Relaxed structures from a DFT study of P on N's site at the threading mixed (a+c) dislocation in GaN (P63mc)

They can include metastable forms and reference structures, such as a clean host or a free molecule. Learned potentials proposed many of the starting structures, and made any amorphous part.

The defect in the dipole's cell (Ga336N335P, charge +2), relaxed in r2SCAN:
672
Lattice="19.2073 -19.3712 2.4399 18.9034 19.3712 -3.2153 0 0 10.3674" pbc="T T T"
N 21.709 9.217 -1.767
N 16.945 12.001 -1.799
N 23.338 11.996 -1.782
N 20.17 11.985 -1.724
N 15.485 14.86 -1.691
N 18.747 14.765 -1.602
N 21.933 14.761 -1.609
Ga 28.037 7.459 -1.527
Ga 13.681 10.127 -1.505
Ga 15.298 7.272 -1.357
Ga 26.449 10.168 -1.38
N 20.646 17.536 -1.392
N 17.478 17.578 -1.373
Ga 26.611 4.731 -1.155
Ga 24.909 7.431 -1.214
Ga 16.898 10.111 -1.23
Ga 23.301 10.16 -1.175
Ga 24.943 12.917 -1.179
Ga 15.348 12.953 -1.218
Ga 18.549 7.346 -1.126
Ga 21.756 7.39 -1.085
Ga 20.12 10.13 -1.125
Ga 18.588 12.895 -1.074
Ga 21.784 12.906 -1.065
Ga 23.5 4.658 -0.958
Ga 20.33 4.613 -0.921
Ga 17.213 15.711 -0.922
Ga 20.389 15.674 -0.896
Ga 28.586 2.121 -0.834
Ga 22.286 1.873 -0.661
Ga 25.429 1.95 -0.739
Ga 19.118 18.461 -0.664
Ga 35.352 0.986 -0.592
Ga 32.218 1.283 -0.606
Ga 19.134 1.823 -0.639
Ga 30.307 -0.448 -0.526
Ga 27.239 -0.69 -0.421
N 32.57 4.786 -0.4
N 7.085 4.638 -0.269
Ga 12.852 0.532 -0.125
Ga 34.175 3.798 -0.116
N 10.36 4.568 -0.098
N 8.865 7.389 -0.051
Ga 9.887 0.837 0.039
Ga 3.578 0.92 0.075
Ga 6.739 0.91 0.054
N 10.533 10.196 0.127
N 29.545 4.813 0.237
N 12.123 7.309 0.246
Ga 16.782 -3.8 0.299
Ga 5.448 3.693 0.276
Ga 8.658 3.656 0.344
N 13.729 4.394 0.419
N 27.973 7.478 0.412
Ga 7.208 6.46 0.463
N 13.743 10.134 0.47
Ga 11.933 3.56 0.57
N 15.336 7.264 0.616
N 26.402 10.188 0.564
N 12.198 -4.771 0.712
Ga 31.185 4.119 0.682
Ga 10.428 6.396 0.659
N 24.888 7.422 0.732
N 16.922 10.113 0.736
Ga 15.393 -6.586 0.816
P 30.954 -4.05 0.75
N 26.588 4.695 0.787
N 18.568 7.326 0.837
N 20.118 10.133 0.832
N 23.277 10.169 0.775
N 24.896 12.949 0.769
N 15.395 12.962 0.756
N 10.64 -7.434 0.871
Ga 31.242 -6.435 0.857
N 17.131 4.497 0.929
Ga 29.6 6.623 0.859
N 21.759 7.375 0.868
Ga 12.087 9.17 0.906
N 18.586 12.915 0.887
N 21.756 12.929 0.889
N 20.362 4.579 1.039
N 23.52 4.624 0.993
Ga 13.68 6.267 1.042
Ga 28.016 9.283 1.046
N 17.211 15.734 1.039
N 33.547 -1.584 1.091
N 28.659 2.021 1.117
N 20.356 15.708 1.06
N 7.549 -7.384 1.231
Ga 13.84 -4.062 1.17
N 25.497 1.878 1.222
Ga 15.301 9.132 1.236
Ga 13.774 11.942 1.182
Ga 12.273 -6.582 1.32
N 9.226 -4.665 1.263
N 32.261 1.357 1.331
N 16.012 1.634 1.346
N 19.169 1.777 1.32
N 22.333 1.832 1.296
Ga 26.498 6.541 1.294
Ga 24.88 9.253 1.335
N 19.07 18.499 1.29
N 30.333 -0.516 1.377
N 35.385 1.054 1.365
Ga 28.187 3.85 1.375
Ga 16.962 6.383 1.42
Ga 18.524 9.186 1.432
Ga 16.971 11.957 1.417
Ga 10.69 -9.235 1.484
N 6.164 -4.606 1.504
Ga 33.3 -3.408 1.509
N 27.367 -0.84 1.523
Ga 23.371 6.482 1.508
Ga 21.724 9.222 1.464
Ga 20.178 11.968 1.503
Ga 23.349 11.991 1.452
N 11.206 -1.985 1.561
N 21.079 -0.967 1.631
N 24.239 -0.925 1.575
Ga 15.6 3.503 1.584
Ga 20.194 6.445 1.551
Ga 18.77 14.738 1.63
Ga 21.932 14.744 1.624
Ga 15.625 14.776 1.555
N 29.46 -3.543 1.662
N 8.065 -1.849 1.69
N 14.767 -1.366 1.696
N 17.903 -1.059 1.705
Ga 18.81 3.646 1.737
Ga 21.995 3.698 1.75
Ga 25.132 3.741 1.654
Ga 9.164 -6.502 1.773
Ga 10.83 -3.822 1.843
N 4.906 -1.832 1.779
Ga 35.202 -0.806 1.819
N 12.835 0.565 1.804
N 34.144 3.878 1.817
Ga 20.632 17.516 1.839
N 23.032 -3.711 1.902
N 26.254 -3.672 1.908
Ga 32.131 -0.535 1.908
Ga 27.163 1.062 1.941
Ga 17.478 17.548 1.859
N 19.871 -3.751 1.994
N 3.604 0.944 2.029
N 6.765 0.94 2.008
N 9.903 0.882 1.99
Ga 23.966 0.956 2.002
Ga 30.4 1.592 2.019
N 23.075 -14.725 2.134
N 24.823 -6.46 2.132
Ga 7.773 -3.708 2.138
Ga 17.669 0.827 2.091
Ga 20.803 0.91 2.053
Ga 33.875 2.031 2.145
N 19.906 -14.719 2.201
N 23.272 -9.226 2.247
N 21.624 -6.488 2.162
N 16.768 -3.884 2.235
Ga 29.065 -1.613 2.205
Ga 14.656 0.572 2.245
N 5.474 3.719 2.234
N 21.633 -11.98 2.268
N 24.832 -11.97 2.254
N 20.094 -9.247 2.345
N 26.494 -9.2 2.312
N 28.086 -6.408 2.289
Ga 4.645 -3.69 2.273
Ga 22.707 -1.837 2.341
Ga 25.87 -1.779 2.301
N 8.691 3.697 2.306
N 16.788 -14.653 2.386
N 18.477 -11.967 2.426
N 18.472 -6.54 2.352
Ga 19.549 -1.885 2.414
Ga 12.885 -1.411 2.404
Ga 9.713 -1.005 2.39
N 7.232 6.483 2.422
Ga 16.391 -2.038 2.518
Ga 3.367 -0.921 2.517
Ga 6.533 -0.931 2.465
N 11.968 3.594 2.529
N 31.05 3.745 2.494
Ga 19.622 -18.447 2.559
N 16.935 -9.256 2.603
Ga 24.657 -4.587 2.615
N 10.465 6.423 2.625
Ga 21.482 -15.681 2.739
N 15.335 -11.934 2.737
Ga 21.483 -4.624 2.657
Ga 27.931 -4.521 2.667
Ga 11.57 1.692 2.721
Ga 5.224 1.85 2.729
Ga 8.393 1.813 2.737
Ga 23.232 -7.373 2.817
N 15.337 -6.558 2.754
Ga 18.383 -4.685 2.836
Ga 2.063 1.853 2.758
N 29.541 6.544 2.797
Ga 18.345 -15.667 2.851
Ga 20.064 -12.915 2.942
Ga 23.223 -12.909 2.856
Ga 21.694 -10.154 2.928
Ga 24.87 -10.13 2.904
Ga 20.084 -7.41 2.93
Ga 26.436 -7.334 2.869
N 31.415 -6.373 2.857
Ga 32.667 4.684 2.852
N 12.12 9.185 2.878
Ga 28.079 -10.131 3.048
N 13.785 -9.238 2.994
N 13.724 -3.775 2.987
Ga 7.103 4.606 2.953
N 13.736 6.289 3.019
N 27.967 9.247 2.986
Ga 18.55 -10.159 3.106
Ga 10.363 4.519 3.115
N 13.73 12.041 3.147
Ga 16.941 -12.877 3.172
N 12.201 -11.89 3.18
Ga 16.964 -7.438 3.217
Ga 29.686 -7.315 3.197
N 26.445 6.488 3.237
Ga 8.846 7.36 3.166
N 15.312 9.16 3.207
N 12.212 -6.525 3.259
Ga 15.313 -4.719 3.311
N 28.094 3.737 3.317
N 24.85 9.233 3.282
Ga 10.479 10.15 3.341
Ga 15.411 -10.138 3.432
N 10.633 -9.204 3.425
N 33.299 -3.519 3.424
N 16.981 6.373 3.385
N 18.527 9.191 3.393
N 21.712 9.214 3.417
N 16.963 11.987 3.383
N 23.34 11.995 3.402
N 15.54 3.515 3.523
Ga 29.683 4.757 3.482
N 20.181 6.424 3.507
N 23.337 6.447 3.458
Ga 12.081 7.274 3.456
N 20.176 11.982 3.46
N 15.527 14.825 3.512
Ga 13.83 -12.789 3.576
N 25.07 3.678 3.598
N 18.751 14.763 3.591
N 21.935 14.761 3.578
Ga 13.837 -7.441 3.654
N 9.103 -6.461 3.716
Ga 31.866 -4.714 3.719
N 18.768 3.617 3.695
N 21.947 3.653 3.703
Ga 13.759 4.401 3.653
Ga 28.036 7.457 3.656
Ga 13.685 10.122 3.702
N 10.735 -3.737 3.778
N 35.151 -0.803 3.77
N 32.123 -0.584 3.837
Ga 15.3 7.269 3.831
Ga 26.449 10.167 3.804
N 20.644 17.534 3.794
N 17.472 17.564 3.816
Ga 12.264 -10.099 3.852
N 27.104 0.972 3.894
N 30.307 1.344 3.939
Ga 12.349 -4.726 3.958
N 17.622 0.785 4.04
N 20.753 0.859 4.006
N 23.91 0.895 3.957
Ga 26.615 4.721 4.03
Ga 24.911 7.428 3.97
Ga 16.905 10.103 3.957
Ga 23.303 10.159 4.01
Ga 15.364 12.922 3.974
Ga 24.944 12.917 4.005
Ga 10.708 -7.412 4.115
N 7.705 -3.657 4.083
N 33.855 2.092 4.093
Ga 17.085 4.545 4.143
Ga 18.552 7.342 4.059
Ga 21.759 7.386 4.099
Ga 20.123 10.127 4.06
Ga 18.593 12.891 4.112
Ga 21.786 12.905 4.12
N 4.592 -3.65 4.224
N 25.832 -1.849 4.249
N 29.013 -1.817 4.159
N 14.618 0.545 4.178
Ga 23.507 4.649 4.225
N 22.664 -1.892 4.294
Ga 33.524 -1.688 4.34
N 12.829 -1.331 4.339
N 9.652 -0.951 4.349
Ga 20.334 4.61 4.263
Ga 17.203 15.698 4.284
Ga 20.387 15.672 4.293
N 19.502 -1.941 4.368
N 6.472 -0.883 4.42
Ga 25.458 1.916 4.445
Ga 28.604 2.091 4.361
N 19.646 -18.417 4.514
Ga 7.579 -7.383 4.473
Ga 9.259 -4.69 4.507
N 16.39 -2.117 4.468
N 3.313 -0.879 4.47
Ga 19.139 1.82 4.545
Ga 22.298 1.867 4.522
Ga 19.11 18.456 4.522
N 21.438 -4.665 4.608
N 24.638 -4.624 4.569
Ga 30.332 -0.529 4.628
Ga 35.366 0.995 4.595
Ga 32.219 1.262 4.584
Ga 15.988 1.706 4.569
N 21.499 -15.658 4.692
Ga 6.165 -4.622 4.741
N 27.959 -4.547 4.659
Ga 27.364 -0.816 4.735
N 11.506 1.782 4.679
N 2.011 1.891 4.71
N 5.178 1.891 4.683
N 8.353 1.864 4.693
N 18.349 -15.631 4.799
N 23.234 -12.891 4.81
N 23.218 -7.388 4.772
N 26.448 -7.347 4.831
N 18.309 -4.743 4.781
Ga 11.153 -2.074 4.795
Ga 24.21 -0.883 4.805
N 32.573 4.791 4.783
N 20.057 -12.897 4.891
N 21.682 -10.15 4.878
N 24.88 -10.125 4.861
N 20.042 -7.43 4.877
Ga 8.036 -1.884 4.917
Ga 14.737 -1.287 4.934
Ga 17.88 -0.998 4.927
Ga 21.051 -0.926 4.857
N 7.085 4.636 4.914
N 28.106 -10.125 5.011
Ga 4.884 -1.854 5.009
N 16.908 -12.856 5.113
N 18.515 -10.16 5.05
Ga 22.997 -3.675 5.124
Ga 26.202 -3.626 5.101
Ga 12.854 0.532 5.059
Ga 34.174 3.797 5.066
N 10.361 4.569 5.086
N 8.862 7.385 5.132
N 16.896 -7.471 5.16
N 29.715 -7.321 5.153
N 15.197 -4.812 5.248
Ga 19.853 -3.711 5.225
Ga 9.889 0.837 5.223
Ga 6.742 0.91 5.238
Ga 18.123 -17.485 5.273
Ga 29.506 -3.565 5.341
Ga 3.583 0.921 5.259
N 10.516 10.192 5.309
Ga 23.112 -14.751 5.363
Ga 19.962 -14.747 5.436
N 15.353 -10.161 5.373
Ga 21.616 -6.462 5.394
Ga 24.792 -6.436 5.36
N 29.541 4.819 5.419
N 12.121 7.317 5.43
N 13.754 -12.848 5.515
Ga 21.661 -11.989 5.501
Ga 24.837 -11.984 5.479
Ga 23.271 -9.218 5.476
Ga 26.467 -9.206 5.534
Ga 28.017 -6.408 5.497
N 31.358 -4.445 5.492
Ga 16.788 -3.8 5.482
Ga 5.449 3.692 5.46
Ga 8.659 3.656 5.528
Ga 16.864 -14.695 5.629
Ga 20.116 -9.237 5.581
N 13.762 -7.478 5.594
Ga 18.49 -6.511 5.593
N 13.731 4.399 5.604
Ga 7.207 6.458 5.646
N 27.972 7.481 5.596
Ga 18.526 -11.981 5.665
N 13.709 10.187 5.669
N 26.4 10.19 5.748
N 12.2 -10.134 5.791
Ga 16.98 -9.265 5.845
Ga 11.934 3.562 5.754
Ga 10.428 6.398 5.842
N 15.327 7.283 5.802
N 12.2 -4.771 5.896
Ga 31.184 4.135 5.862
N 24.886 7.424 5.915
N 16.912 10.126 5.92
N 15.354 12.968 5.935
Ga 15.396 -11.97 5.979
Ga 15.394 -6.585 5.999
Ga 31.263 -6.39 6.016
N 26.587 4.7 5.97
Ga 29.599 6.628 6.044
N 18.564 7.333 6.021
N 20.111 10.138 6.016
N 23.274 10.171 5.959
N 24.891 12.95 5.953
N 10.641 -7.435 6.054
N 17.127 4.504 6.113
N 21.756 7.378 6.052
Ga 12.077 9.184 6.09
N 18.563 12.917 6.071
N 21.746 12.931 6.073
Ga 13.841 -9.265 6.238
N 20.36 4.582 6.222
N 23.517 4.628 6.175
Ga 13.677 6.275 6.225
Ga 28.014 9.286 6.23
N 17.102 15.722 6.237
N 20.318 15.704 6.247
N 33.504 -1.672 6.288
N 28.661 2.026 6.308
Ga 13.676 12.06 6.337
Ga 12.268 -11.926 6.424
N 7.55 -7.385 6.415
N 9.226 -4.665 6.447
Ga 13.842 -4.063 6.352
N 25.49 1.885 6.4
Ga 15.28 9.165 6.415
Ga 12.274 -6.582 6.504
N 30.311 -0.543 6.542
N 32.26 1.324 6.521
N 16.011 1.637 6.529
N 19.167 1.78 6.503
N 22.33 1.836 6.478
Ga 26.496 6.545 6.477
Ga 24.877 9.255 6.519
N 19.044 18.492 6.474
Ga 33.211 -3.537 6.594
N 35.375 1.025 6.552
Ga 28.187 3.856 6.556
Ga 16.956 6.393 6.602
Ga 18.514 9.195 6.616
Ga 21.719 9.226 6.647
Ga 16.936 11.975 6.602
Ga 23.343 11.994 6.636
Ga 10.689 -9.235 6.668
N 6.165 -4.607 6.688
N 11.206 -1.986 6.745
N 27.343 -0.831 6.679
Ga 20.191 6.449 6.734
Ga 23.368 6.485 6.691
Ga 20.163 11.975 6.686
Ga 15.417 14.792 6.702
N 21.074 -0.964 6.813
N 24.229 -0.919 6.759
Ga 15.597 3.507 6.765
Ga 25.128 3.746 6.832
Ga 18.707 14.742 6.806
Ga 21.91 14.747 6.806
N 8.065 -1.849 6.874
N 14.767 -1.364 6.879
N 17.902 -1.057 6.888
Ga 18.807 3.65 6.919
Ga 21.992 3.701 6.932
Ga 9.164 -6.502 6.957
Ga 10.831 -3.823 7.026
N 4.905 -1.832 6.964
Ga 35.174 -0.844 7.001
N 12.835 0.566 6.987
N 34.143 3.867 6.998
Ga 17.438 17.541 7.036
Ga 20.614 17.514 7.02
N 23.013 -3.709 7.079
N 26.197 -3.667 7.059
Ga 32.103 -0.57 7.09
Ga 27.147 1.065 7.098
N 18.066 -17.448 7.226
N 19.865 -3.749 7.176
N 3.603 0.942 7.213
N 6.764 0.939 7.192
N 9.903 0.882 7.174
Ga 20.799 0.912 7.235
Ga 23.96 0.96 7.183
Ga 30.401 1.59 7.196
N 23.076 -14.725 7.317
N 21.619 -6.488 7.346
N 24.809 -6.462 7.318
Ga 7.773 -3.708 7.322
N 29.424 -3.538 7.324
Ga 17.667 0.829 7.273
Ga 33.871 2.017 7.323
N 19.909 -14.717 7.385
N 24.829 -11.974 7.437
N 23.268 -9.228 7.429
N 16.766 -3.882 7.418
Ga 28.996 -1.58 7.39
Ga 14.655 0.574 7.429
N 5.473 3.718 7.417
N 21.633 -11.98 7.451
N 20.092 -9.247 7.528
N 26.482 -9.21 7.495
N 18.47 -6.539 7.535
N 28.038 -6.429 7.46
Ga 4.645 -3.691 7.458
Ga 22.697 -1.836 7.519
Ga 25.852 -1.777 7.47
N 8.691 3.696 7.49
N 16.789 -14.653 7.571
N 18.476 -11.966 7.609
Ga 19.545 -1.884 7.597
Ga 12.885 -1.411 7.587
Ga 9.713 -1.006 7.573
Ga 6.532 -0.931 7.649
N 7.23 6.481 7.605
Ga 19.63 -18.443 7.744
Ga 16.39 -2.037 7.701
Ga 3.365 -0.922 7.702
N 11.969 3.594 7.713
N 31.053 3.748 7.667
N 16.935 -9.255 7.787
Ga 21.471 -4.624 7.839
Ga 24.622 -4.586 7.785
Ga 27.793 -4.543 7.821
N 10.464 6.423 7.808
Ga 21.484 -15.68 7.923
N 15.336 -11.932 7.92
N 15.336 -6.557 7.938
Ga 11.57 1.692 7.905
Ga 5.223 1.849 7.912
Ga 8.392 1.812 7.921
Ga 2.061 1.85 7.942
Ga 18.348 -15.664 8.036
Ga 23.222 -12.911 8.04
Ga 23.223 -7.377 8.001
N 31.28 -6.272 7.982
Ga 18.379 -4.685 8.02
Ga 32.67 4.679 8.035
N 29.543 6.547 7.981
Ga 20.064 -12.914 8.126
Ga 21.691 -10.155 8.111
Ga 24.863 -10.136 8.088
Ga 20.08 -7.411 8.114
Ga 26.415 -7.347 8.055
Ga 7.102 4.605 8.137
N 12.112 9.186 8.062
Ga 28.07 -10.136 8.23
N 13.784 -9.236 8.178
N 13.722 -3.773 8.17
N 13.735 6.291 8.203
N 27.967 9.249 8.17
Ga 18.549 -10.159 8.29
Ga 31.099 -4.332 8.339
Ga 10.363 4.518 8.298
Ga 8.843 7.356 8.35
N 13.705 12.063 8.313
Ga 16.94 -12.877 8.355
N 12.201 -11.889 8.364
Ga 16.962 -7.438 8.401
Ga 29.643 -7.31 8.35
N 12.211 -6.524 8.443
N 26.443 6.496 8.42
N 15.309 9.166 8.384
Ga 15.311 -4.718 8.495
N 28.092 3.758 8.495
N 24.849 9.237 8.465
Ga 10.466 10.146 8.52
Ga 15.411 -10.136 8.616
N 10.633 -9.202 8.609
N 32.972 -3.584 8.552
N 16.979 6.377 8.566
N 23.333 6.454 8.641
Ga 12.078 7.274 8.639
N 18.522 9.197 8.576
N 15.538 3.517 8.705
Ga 29.69 4.761 8.665
N 20.178 6.428 8.69
Ga 13.832 -12.785 8.76
Ga 13.836 -7.44 8.838
N 25.06 3.698 8.778
Ga 13.757 4.401 8.835
N 9.101 -6.46 8.899
N 35.101 -0.822 8.946
N 18.765 3.62 8.877
N 21.942 3.658 8.886
Ga 12.263 -10.097 9.036
N 10.732 -3.737 8.962
N 32.074 -0.565 9.023
Ga 12.348 -4.725 9.142
N 23.895 0.907 9.14
N 27.058 1.036 9.059
N 30.301 1.393 9.123
N 17.618 0.787 9.223
N 20.745 0.861 9.188
Ga 10.706 -7.411 9.299
N 7.699 -3.657 9.268
N 28.86 -1.538 9.317
N 33.856 2.095 9.271
Ga 17.082 4.547 9.325
N 4.578 -3.65 9.409
N 25.791 -1.83 9.433
N 14.616 0.547 9.361
N 22.639 -1.89 9.474
Ga 33.449 -1.707 9.498
N 12.826 -1.33 9.523
N 9.649 -0.951 9.533
N 19.492 -1.941 9.551
N 6.467 -0.883 9.604
N 19.643 -18.422 9.699
Ga 7.575 -7.381 9.657
Ga 9.255 -4.689 9.691
N 24.568 -4.629 9.748
N 16.385 -2.116 9.652
N 3.301 -0.882 9.655
N 21.412 -4.669 9.791
N 27.72 -4.574 9.774
Ga 15.985 1.708 9.752
N 21.498 -15.66 9.876
Ga 6.157 -4.621 9.924
N 11.504 1.782 9.863
N 2.005 1.889 9.894
N 5.175 1.89 9.866
N 8.35 1.864 9.877
N 18.346 -15.64 9.985
N 23.232 -12.893 9.994
N 24.876 -10.127 10.046
N 23.207 -7.394 9.956
N 26.436 -7.351 10.021
N 18.299 -4.745 9.964
Ga 11.151 -2.074 9.979
Ga 21.035 -0.922 10.041
Ga 24.173 -0.872 9.987
N 20.055 -12.901 10.075
N 21.678 -10.154 10.062
N 20.037 -7.433 10.061
Ga 28.98 -3.237 10.103
Ga 8.032 -1.884 10.101
Ga 14.734 -1.286 10.118
Ga 17.874 -0.997 10.111
N 18.513 -10.162 10.234
N 28.097 -10.132 10.195
Ga 4.876 -1.854 10.192
N 16.907 -12.86 10.296
N 16.894 -7.473 10.344
N 29.689 -7.332 10.327
Ga 22.957 -3.673 10.313
Ga 26.078 -3.617 10.313
N 15.193 -4.812 10.432
Ga 19.838 -3.71 10.411
Ga 18.115 -17.498 10.456
Ga 23.111 -14.753 10.547
Ga 24.778 -6.439 10.542
Ga 19.959 -14.751 10.62
N 15.352 -10.162 10.557
Ga 21.609 -6.464 10.578
N 13.756 -12.851 10.7
Ga 21.659 -11.992 10.685
Ga 24.835 -11.985 10.664
Ga 23.267 -9.222 10.66
Ga 26.462 -9.207 10.718
Ga 27.999 -6.395 10.687
Ga 16.861 -14.701 10.811
Ga 18.525 -11.984 10.849
Ga 20.114 -9.24 10.766
N 13.761 -7.478 10.778
Ga 18.487 -6.512 10.777
N 12.2 -10.133 10.974
Ga 16.979 -9.267 11.029
Ga 15.396 -11.972 11.163
Ga 13.841 -9.266 11.422
Ga 12.271 -11.925 11.607
N 18.056 -17.456 12.408
